Relaxed structures: P63/mmc Na3P(0001) on P-3m1 Ge2Sb2Te5(0001)

3 cells of Na3P(0001) on 4 of Ge2Sb2Te5(0001), with [01-10] along [11-20]; the film is strained by +0.0% and +0.0% in the plane and +0.0% along its normal. The learned potential PET-MAD placed the film on the substrate, for up to three pairs of terminations. DFT then relaxed up to 6 Å on each side of the interface, with the rest of the substrate held and the rest of the film rigid, and the same atoms of each slab alone.

The interface (16 Ge, 54 Na, 18 P, 16 Sb and 40 Te atoms), relaxed in r2SCAN+rVV10:
144
Lattice="8.4865 0 0 -4.2433 7.3495 0 0 0 72" pbc="T T F"
Te 2.125 1.227 6.637
Te 6.368 1.227 6.637
Te 0.003 4.902 6.637
Te 4.247 4.902 6.637
Sb 0.006 0.004 8.343
Sb 4.249 0.004 8.343
Sb -2.116 3.679 8.343
Sb 2.127 3.679 8.343
Te 0.002 2.452 10.359
Te 4.245 2.452 10.359
Te -2.12 6.127 10.359
Te 2.124 6.127 10.359
Ge 2.122 1.225 12.019
Ge 6.365 1.225 12.019
Ge 0 4.9 12.019
Ge 4.243 4.9 12.019
Te 0 0 13.737
Te 4.243 0 13.737
Te -2.122 3.675 13.737
Te 2.122 3.675 13.737
Ge 0 2.45 15.456
Ge 4.243 2.45 15.456
Ge -2.122 6.125 15.456
Ge 2.122 6.125 15.456
Te 2.122 1.225 17.116
Te 6.365 1.225 17.116
Te 0 4.9 17.116
Te 4.243 4.9 17.116
Sb 0 0 19.145
Sb 4.243 0 19.145
Sb -2.122 3.675 19.145
Sb 2.122 3.675 19.145
Te 0 2.45 20.847
Te 4.243 2.45 20.847
Te -2.122 6.125 20.847
Te 2.122 6.125 20.847
Te 2.122 1.225 23.958
Te 6.365 1.225 23.958
Te 0 4.9 23.958
Te 4.243 4.9 23.958
Sb 0 0 25.66
Sb 4.243 0 25.66
Sb -2.122 3.675 25.66
Sb 2.122 3.675 25.66
Te 0 2.45 27.69
Te 4.243 2.45 27.69
Te -2.122 6.125 27.69
Te 2.122 6.125 27.69
Ge 2.122 1.225 29.349
Ge 6.365 1.225 29.349
Ge 0 4.9 29.349
Ge 4.243 4.9 29.349
Te 0 0 31.068
Te 4.243 0 31.068
Te -2.122 3.675 31.068
Te 2.122 3.675 31.068
Ge 0 2.45 32.786
Ge 4.243 2.45 32.786
Ge -2.122 6.125 32.786
Ge 2.122 6.125 32.786
Te 2.137 1.221 34.487
Te 6.376 1.22 34.467
Te 0.022 4.893 34.487
Te 4.249 4.89 34.48
Sb 0.002 0.11 36.442
Sb 6.247 3.647 36.436
Sb 0.063 7.299 36.443
Sb 2.103 3.689 36.523
Te -2.105 6.12 38.126
Te -0.023 2.493 38.248
Te 4.237 2.388 38.263
Te 2.207 6.119 38.265
Na 1.07 0.633 40.566
Na 5.281 4.33 40.58
Na -0.004 6.159 40.575
Na 6.356 1.27 41.52
Na 2.1 3.712 41.567
P 3.487 1.196 42.124
P -0.767 3.792 42.133
P 3.601 6.171 42.126
Na -2.136 6.167 42.896
Na 0.554 1.476 43.47
Na 4.832 3.505 43.477
Na 0.936 6.195 43.477
Na 3.482 1.236 45.001
Na -0.739 3.774 45.003
Na 3.572 6.164 45.001
P 0.688 1.276 46.462
Na 6.346 1.276 46.462
Na 2.103 3.725 46.462
P 4.932 3.725 46.462
Na -2.141 6.175 46.462
P 0.688 6.175 46.462
Na 3.517 1.276 47.933
Na -0.726 3.725 47.933
Na 3.517 6.175 47.933
Na 0.688 1.276 49.359
Na 4.932 3.725 49.359
Na 0.688 6.175 49.359
P 3.517 1.276 50.83
Na 6.346 1.276 50.83
P -0.726 3.725 50.83
Na 2.103 3.725 50.83
Na -2.141 6.175 50.83
P 3.517 6.175 50.83
Na 0.688 1.276 52.302
Na 4.932 3.725 52.302
Na 0.688 6.175 52.302
Na 3.517 1.276 53.727
Na -0.726 3.725 53.727
Na 3.517 6.175 53.727
P 0.688 1.276 55.199
Na 6.346 1.276 55.199
Na 2.103 3.725 55.199
P 4.932 3.725 55.199
Na -2.141 6.175 55.199
P 0.688 6.175 55.199
Na 3.517 1.276 56.67
Na -0.726 3.725 56.67
Na 3.517 6.175 56.67
Na 0.688 1.276 58.096
Na 4.932 3.725 58.096
Na 0.688 6.175 58.096
P 3.517 1.276 59.567
Na 6.346 1.276 59.567
P -0.726 3.725 59.567
Na 2.103 3.725 59.567
Na -2.141 6.175 59.567
P 3.517 6.175 59.567
Na 0.676 1.275 61.042
Na 4.919 3.725 61.042
Na 0.676 6.175 61.042
Na 3.51 1.272 62.431
Na -0.733 3.722 62.431
Na 3.51 6.172 62.431
P 0.685 1.275 63.943
Na 6.346 1.276 63.878
Na 2.103 3.726 63.878
P 4.928 3.725 63.943
Na -2.141 6.176 63.878
P 0.685 6.175 63.943
Na 3.517 1.279 65.362
Na -0.727 3.729 65.362
Na 3.517 6.179 65.362

The strained slab of P63/mmc Na3P(0001) alone (54 Na and 18 P atoms), relaxed in r2SCAN+rVV10:
72
Lattice="8.4865 0 0 -4.2433 7.3495 0 0 0 38.4" pbc="T T F"
Na 0.938 0.857 6.853
Na 5.173 4.166 6.856
Na 0.18 6.183 6.852
Na 6.343 1.284 8.022
Na 2.1 3.734 8.042
P 3.491 1.236 8.307
P -0.756 3.779 8.308
P 3.57 6.185 8.308
Na -2.143 6.184 8.983
Na 0.567 1.469 9.746
Na 4.832 3.544 9.745
Na 0.905 6.198 9.745
Na 3.478 1.236 11.192
Na -0.755 3.79 11.194
Na 3.576 6.177 11.193
P 0.683 1.287 12.648
Na 6.341 1.287 12.648
Na 2.098 3.737 12.648
P 4.927 3.737 12.648
Na -2.145 6.187 12.648
P 0.683 6.187 12.648
Na 3.512 1.287 14.119
Na -0.731 3.737 14.119
Na 3.512 6.187 14.119
Na 0.683 1.287 15.545
Na 4.927 3.737 15.545
Na 0.683 6.187 15.545
P 3.512 1.287 17.016
Na 6.341 1.287 17.016
P -0.731 3.737 17.016
Na 2.098 3.737 17.016
Na -2.145 6.187 17.016
P 3.512 6.187 17.016
Na 0.683 1.287 18.488
Na 4.927 3.737 18.488
Na 0.683 6.187 18.488
Na 3.512 1.287 19.913
Na -0.731 3.737 19.913
Na 3.512 6.187 19.913
P 0.683 1.287 21.385
Na 6.341 1.287 21.385
Na 2.098 3.737 21.385
P 4.927 3.737 21.385
Na -2.145 6.187 21.385
P 0.683 6.187 21.385
Na 3.512 1.287 22.857
Na -0.731 3.737 22.857
Na 3.512 6.187 22.857
Na 0.683 1.287 24.282
Na 4.927 3.737 24.282
Na 0.683 6.187 24.282
P 3.512 1.287 25.754
Na 6.341 1.287 25.754
P -0.731 3.737 25.754
Na 2.098 3.737 25.754
Na -2.145 6.187 25.754
P 3.512 6.187 25.754
Na 0.671 1.286 27.228
Na 4.914 3.736 27.228
Na 0.671 6.186 27.228
Na 3.505 1.284 28.617
Na -0.738 3.733 28.617
Na 3.505 6.183 28.617
P 0.68 1.287 30.129
Na 6.341 1.287 30.064
Na 2.098 3.737 30.064
P 4.924 3.737 30.129
Na -2.146 6.187 30.064
P 0.68 6.186 30.129
Na 3.512 1.29 31.548
Na -0.731 3.74 31.548
Na 3.512 6.19 31.548
